Relaxed crystal structures

Cs3SbS4 (Cmc21), relaxed in r2SCAN:
{"group": "Cmc2_1", "cell": {"a": 11.502, "b": 12.659, "c": 8.345}, "sites": [["Cs", "4a", 0, 0.1812, 0.5], ["Cs", "8b", 0.2111, 0.5453, -0.0074], ["Sb", "4a", 0, 0.2613, -0.0058], ["S", "4a", 0, 0.3884, 0.1996], ["S", "4a", 0, 0.0907, 0.1066], ["S", "8b", 0.1671, 0.282, 0.8356]]}

Cs3SbS3 (R3m), relaxed in r2SCAN:
{"group": "R3m", "cell": {"a": 11.383, "c": 7.139}, "sites": [["Cs", "9b", 0.1433, 0.8567, 0.262], ["Sb", "3a", 0, 0, -0.1106], ["S", "9b", 0.1126, 0.8874, 0.7526]]}

Cs3SbS3 (R3c), relaxed in r2SCAN:
{"group": "R3c", "cell": {"a": 13.324, "c": 10.863}, "sites": [["Cs", "18b", -0.0754, 0.3784, 0], ["Sb", "6a", 0, 0, -0.1085], ["S", "18b", 0.0304, 0.1803, -0.019]]}

Cs3SbS4 (R3c), relaxed in r2SCAN:
{"group": "R3c", "cell": {"a": 12.427, "c": 13.464}, "sites": [["Cs", "18b", 0.0137, 0.4501, -0.005], ["Sb", "6a", 0, 0, 0.0097], ["S", "6a", 0, 0, -0.1639], ["S", "18b", 0.0706, 0.204, 0.0663]]}

Cs3SbS4 (P-421c), relaxed in r2SCAN:
{"group": "P-42_1c", "cell": {"a": 8.374, "c": 8.716}, "sites": [["Cs", "4d", 0, 0.5, 0.4005], ["Cs", "2b", 0, 0, 0.5], ["Sb", "2a", 0, 0, 0], ["S", "8e", 0.3112, 0.3679, 0.6542]]}
